Relaxed structures: Fm-3m TaC(100) on F-43m GaAs(110)

9 cells of TaC(100) on 4 of GaAs(110), with [01-2] along [1-1-1]; the film is strained by +3.5% and −2.4% in the plane and +0.0% along its normal. The learned potential PET-MAD placed the film on the substrate, for up to three pairs of terminations. DFT then relaxed up to 6 Å on each side of the interface, with the rest of the substrate held and the rest of the film rigid, and the same atoms of each slab alone.

The strained slab of Fm-3m TaC(100) alone (54 C and 54 Ta atoms), relaxed in r2SCAN+rVV10:
108
Lattice="7.9899 5.6497 0 -7.9899 5.6497 0 0 0 25.6" pbc="T T F"
C -1.581 1.888 7.178
C 2.858 2.516 7.178
C -4.244 3.771 7.178
C 0.195 4.399 7.178
C 4.634 5.027 7.178
C -6.907 5.655 7.178
C -2.468 6.282 7.178
C 1.971 6.91 7.178
C -0.693 8.793 7.178
Ta 0.639 2.202 7.378
Ta -2.024 4.085 7.378
Ta 2.414 4.713 7.378
Ta 6.853 5.341 7.378
Ta -4.688 5.969 7.378
Ta -0.249 6.596 7.378
Ta 4.19 7.224 7.378
Ta -2.912 8.479 7.378
Ta 1.527 9.107 7.378
C 0.639 2.202 9.444
C -2.024 4.085 9.444
C 2.414 4.713 9.444
C 6.853 5.341 9.444
C -4.688 5.969 9.444
C -0.249 6.597 9.444
C 4.19 7.224 9.444
C -2.912 8.479 9.444
C 1.527 9.107 9.444
Ta -1.58 1.889 9.505
Ta 2.859 2.516 9.505
Ta -4.243 3.772 9.505
Ta 0.195 4.4 9.505
Ta 4.634 5.027 9.505
Ta -6.907 5.655 9.505
Ta -2.469 6.282 9.505
Ta 1.971 6.91 9.505
Ta -0.692 8.795 9.505
C -1.579 1.891 11.709
Ta 0.64 2.206 11.659
C 2.859 2.517 11.709
C -4.244 3.773 11.709
Ta -2.025 4.089 11.659
C 0.195 4.402 11.709
Ta 2.415 4.715 11.659
C 4.634 5.031 11.709
Ta 6.855 5.342 11.659
C -6.906 5.659 11.71
Ta -4.685 5.969 11.659
C -2.467 6.287 11.71
Ta -0.246 6.598 11.659
C 1.972 6.913 11.709
Ta 4.192 7.227 11.659
Ta -2.913 8.485 11.659
C -0.693 8.795 11.709
Ta 1.526 9.112 11.659
Ta -1.58 1.888 13.907
C 0.639 2.202 13.907
Ta 2.858 2.516 13.907
Ta -4.244 3.771 13.907
C -2.024 4.085 13.907
Ta 0.195 4.399 13.907
C 2.414 4.713 13.907
Ta 4.634 5.027 13.907
C 6.853 5.341 13.907
Ta -6.907 5.655 13.907
C -4.688 5.968 13.907
Ta -2.468 6.282 13.907
C -0.249 6.596 13.907
Ta 1.971 6.91 13.907
C 4.19 7.224 13.907
C -2.912 8.479 13.907
Ta -0.693 8.793 13.907
C 1.527 9.107 13.907
Ta 0.639 2.202 16.076
Ta -2.024 4.085 16.076
Ta 2.415 4.713 16.076
Ta 6.853 5.341 16.076
Ta -4.688 5.969 16.076
Ta -0.249 6.596 16.076
Ta 4.19 7.224 16.076
Ta -2.912 8.479 16.076
Ta 1.527 9.107 16.076
C -1.582 1.887 16.152
C 2.857 2.515 16.152
C -4.245 3.77 16.152
C 0.194 4.398 16.152
C 4.633 5.026 16.152
C -6.908 5.653 16.152
C -2.469 6.281 16.152
C 1.969 6.909 16.152
C -0.694 8.792 16.152
Ta -1.578 1.891 18.207
Ta 2.861 2.519 18.207
Ta -4.241 3.774 18.207
Ta 0.198 4.402 18.207
Ta 4.637 5.03 18.207
Ta -6.904 5.657 18.207
Ta -2.465 6.285 18.207
Ta 1.974 6.913 18.207
Ta -0.69 8.796 18.207
C 0.642 2.203 18.421
C -2.021 4.086 18.421
C 2.418 4.714 18.421
C 6.857 5.341 18.421
C -4.684 5.969 18.421
C -0.245 6.597 18.421
C 4.193 7.225 18.421
C -2.909 8.48 18.421
C 1.53 9.108 18.421
